Relaxed surfaces of PbAsF9 (C2/c)

Miller indices refer to the conventional cell with roughly a = 4.8 Å, b = 23.2 Å, c = 6.6 Å, beta = 123.7°. A slab's termination, or an adsorbate's site, needn't be the most stable one. Unless it was free, the lattice is the bulk crystal's, which may come from another functional.

A (010) slab (2 As, 18 F and 2 Pb atoms), relaxed in r2SCAN+rVV10:
22
Lattice="4.8185 0 0 -1.1391 5.5181 0 0 0 24.5025" pbc="T T F"
F 4.045 3.521 7.32
F 1.475 4.756 7.32
As 0.35 4.139 8.41
F 0.696 0.1 8.612
F 1.144 2.659 8.612
F 4.042 3.543 9.841
F 1.477 4.734 9.841
F 0.004 0.452 11.114
F 1.836 2.307 11.114
Pb 2.76 4.139 11.54
F 2.409 0 12.251
F -0.57 2.759 12.251
Pb 0.92 1.38 12.963
F 1.844 3.211 13.389
F 3.675 5.066 13.389
F 2.203 0.784 14.661
F -0.363 1.975 14.661
F 2.536 2.859 15.89
F 2.983 5.419 15.89
As 3.329 1.38 16.092
F 2.205 0.762 17.183
F -0.365 1.997 17.183

A (010) slab (4 As, 36 F and 4 Pb atoms), relaxed in r2SCAN+rVV10 with the first 26 atoms held:
44
Lattice="4.8185 0 0 -1.1391 5.5181 0 0 0 36.1134" pbc="T T F"
Pb 2.76 4.139 11.475
F 2.409 0 12.251
F -0.57 2.759 12.251
Pb 0.92 1.38 13.028
F 1.863 3.214 13.421
F 3.656 5.063 13.421
F 2.221 0.712 14.737
F -0.382 2.047 14.737
F 2.447 2.834 15.982
F 3.073 5.443 15.982
As 3.329 1.38 16.186
F 2.23 0.693 17.292
F -0.39 2.066 17.292
F 1.661 3.452 18.821
F -0.96 4.825 18.821
As 2.76 4.139 19.928
F 3.016 0.075 20.131
F 3.642 2.684 20.131
F 1.652 3.471 21.377
F -0.951 4.806 21.377
F 2.433 0.455 22.693
F 4.225 2.304 22.693
Pb 0.35 4.139 23.086
F 0 0 23.862
F 1.84 2.759 23.862
Pb 3.329 1.38 24.639
F 4.055 3.504 7.279
F 1.464 4.773 7.279
As 0.35 4.139 8.371
F 0.671 0.087 8.575
F 1.169 2.672 8.575
F 4.053 3.522 9.799
F 1.467 4.755 9.799
F 0.022 0.437 11.118
F 1.818 2.322 11.118
F -0.548 3.196 24.995
F 1.249 5.081 24.995
F 4.622 0.763 26.315
F 2.036 1.996 26.315
F 0.101 2.846 27.538
F 0.599 5.431 27.538
As 0.92 1.38 27.743
F 4.625 0.745 28.834
F 2.033 2.014 28.834
